Relaxed surfaces of WCu2O4 (C2/c)

Miller indices refer to the conventional cell with roughly a = 13.6 Å, b = 6.0 Å, c = 5.0 Å, beta = 120.0°. A slab's termination, or an adsorbate's site, needn't be the most stable one. Unless it was free, the lattice is the bulk crystal's, which may come from another functional.

A (11-1) slab (8 Cu, 16 O and 4 W atoms), relaxed in r2SCAN with the first 12 atoms held:
28
Lattice="6.7994 0 0 3.0114 6.8006 0 0 0 21.8693" pbc="T T F"
W 5.462 2.932 8.061
Cu 2.094 2.721 8.203
O 7.278 1.835 8.262
O 9.237 5.966 8.826
Cu 7.718 5.084 9.246
O 6.2 4.059 9.445
O 5.069 1.974 9.924
Cu 3.551 0.948 10.123
O 2.032 0.067 10.543
O 3.991 4.197 11.107
Cu 2.376 3.311 11.166
W 5.807 3.101 11.308
O 9.175 5.953 6.038
Cu 7.66 4.954 6.393
O 6.235 3.89 6.774
O 5.144 1.209 7.253
O 4.806 6.551 7.286
Cu 3.495 0.344 7.381
W 0.042 0.046 7.452
O 3.746 3.392 7.938
O 7.523 2.642 11.431
W 4.427 5.987 11.917
Cu 7.774 5.69 11.985
O 6.125 4.825 12.115
O 9.474 6.284 12.083
O 5.035 2.142 12.595
Cu 3.61 1.077 12.975
O 2.094 0.08 13.331

A (11-1) slab with CO added as an adsorbate (1 C, 8 Cu, 17 O and 4 W atoms), relaxed in r2SCAN with the first 11 atoms held:
30
Lattice="6.7994 0 0 3.0114 6.8006 0 0 0 21.8693" pbc="T T F"
O 9.175 5.953 6.038
Cu 7.66 4.954 6.393
O 6.235 3.89 6.774
O 5.144 1.209 7.253
O 4.806 6.551 7.285
Cu 3.495 0.344 7.381
W 0.042 0.046 7.452
O 3.746 3.392 7.938
W 5.462 2.932 8.061
Cu 2.094 2.721 8.203
O 7.278 1.835 8.262
O 9.31 5.946 8.875
Cu 7.771 4.983 9.222
O 6.17 4.04 9.45
O 5.028 1.933 9.913
Cu 3.417 1.037 9.992
O 1.92 0.043 10.267
Cu 2.317 3.38 11.142
W 5.694 3.012 11.338
O 4.014 4.148 11.275
O 7.455 2.674 11.407
W 4.51 6.049 11.787
O 6.139 4.838 12.035
Cu 7.863 5.564 11.975
O 9.544 6.255 12.052
O 5.005 2.043 12.644
O 2.253 0.249 13.053
Cu 4.093 0.642 13.615
C 7.858 6.645 15.025
O 8.389 6.074 15.852

A (11-1) slab with CO added as an adsorbate (1 C, 8 Cu, 17 O and 4 W atoms), relaxed in r2SCAN with the first 11 atoms held:
30
Lattice="6.7994 0 0 3.0114 6.8006 0 0 0 21.8693" pbc="T T F"
O 9.175 5.953 6.038
Cu 7.66 4.954 6.393
O 6.235 3.89 6.774
O 5.144 1.209 7.253
O 4.806 6.551 7.285
Cu 3.495 0.344 7.381
W 0.042 0.046 7.452
O 3.746 3.392 7.938
W 5.462 2.932 8.061
Cu 2.094 2.721 8.203
O 7.278 1.835 8.262
O 9.32 5.94 8.879
Cu 7.748 5.035 9.229
O 6.179 4.045 9.45
O 5.044 1.94 9.902
Cu 3.481 0.966 9.967
O 1.937 0.046 10.256
Cu 2.34 3.388 11.11
W 5.73 3.019 11.329
O 4.039 4.155 11.269
O 7.487 2.662 11.389
W 4.53 6.049 11.777
Cu 7.888 5.57 11.936
O 6.165 4.832 12.04
O 9.57 6.269 12.068
O 5.044 2.041 12.629
O 2.277 0.252 13.039
Cu 4.113 0.642 13.593
C 7.884 6.623 14.989
O 8.405 6.033 15.808

A (11-1) slab with H2O added as an adsorbate (8 Cu, 2 H, 17 O and 4 W atoms), relaxed in r2SCAN with the first 11 atoms held:
31
Lattice="6.7994 0 0 3.0114 6.8006 0 0 0 21.8693" pbc="T T F"
O 9.175 5.953 6.038
Cu 7.66 4.954 6.393
O 6.235 3.89 6.774
O 5.144 1.209 7.253
O 4.806 6.551 7.285
Cu 3.495 0.344 7.381
W 0.042 0.046 7.452
O 3.746 3.392 7.938
W 5.462 2.932 8.061
Cu 2.094 2.721 8.203
O 7.278 1.835 8.262
O 9.327 5.949 8.88
Cu 7.758 5.039 9.195
O 6.178 4.072 9.432
O 5.047 1.969 9.933
Cu 3.476 0.99 10.1
O 1.923 0.066 10.369
Cu 2.347 3.365 11.095
O 3.992 4.205 11.152
W 5.742 3.123 11.299
O 7.478 2.736 11.391
W 4.366 6.053 11.836
Cu 7.727 5.793 11.878
O 9.417 6.39 11.883
O 6.113 4.908 12
O 5.051 2.272 12.73
Cu 3.575 1.22 12.87
O 2.04 0.293 13.158
H 4.329 3.886 13.736
O 3.941 4.775 13.816
H 4.451 5.245 14.485

A (11-1) slab with H2O added as an adsorbate (8 Cu, 2 H, 17 O and 4 W atoms), relaxed in r2SCAN with the first 11 atoms held:
31
Lattice="6.7994 0 0 3.0114 6.8006 0 0 0 21.8693" pbc="T T F"
O 9.175 5.953 6.038
Cu 7.66 4.954 6.393
O 6.235 3.89 6.774
O 5.144 1.209 7.253
O 4.806 6.551 7.285
Cu 3.495 0.344 7.381
W 0.042 0.046 7.452
O 3.746 3.392 7.938
W 5.462 2.932 8.061
Cu 2.094 2.721 8.203
O 7.278 1.835 8.262
O 9.338 5.943 8.882
Cu 7.742 5.089 9.211
O 6.19 4.08 9.431
O 5.064 1.983 9.921
Cu 3.527 0.954 10.076
O 1.955 0.073 10.371
Cu 2.376 3.384 11.077
O 4.02 4.227 11.144
W 5.788 3.139 11.288
O 7.516 2.72 11.377
Cu 7.753 5.804 11.839
W 4.382 6.06 11.835
O 9.442 6.425 11.893
O 6.147 4.902 12.013
O 5.068 2.272 12.694
Cu 3.598 1.229 12.877
O 2.079 0.282 13.163
H 4.336 3.881 13.688
O 3.976 4.777 13.807
H 4.54 5.22 14.452

A (11-1) slab (8 Cu, 16 O and 4 W atoms), relaxed in r2SCAN with the first 11 atoms held:
28
Lattice="6.7994 0 0 3.0114 6.8006 0 0 0 21.8693" pbc="T T F"
O 9.175 5.953 6.038
Cu 7.66 4.954 6.393
O 6.235 3.89 6.774
O 5.144 1.209 7.253
O 4.806 6.551 7.285
Cu 3.495 0.344 7.381
W 0.042 0.046 7.452
O 3.746 3.392 7.938
W 5.462 2.932 8.061
Cu 2.094 2.721 8.203
O 7.278 1.835 8.262
O 9.333 5.935 8.878
Cu 7.741 5.069 9.215
O 6.184 4.064 9.447
O 5.068 1.973 9.912
Cu 3.536 0.95 10.061
O 1.942 0.075 10.236
Cu 2.381 3.367 11.15
W 5.792 3.084 11.313
O 4.032 4.182 11.275
O 7.526 2.684 11.398
W 4.459 6.062 11.73
Cu 7.8 5.731 11.849
O 9.506 6.329 11.899
O 6.154 4.883 12.008
O 5.103 2.106 12.628
Cu 3.61 1.113 12.863
O 2.067 0.186 13.144
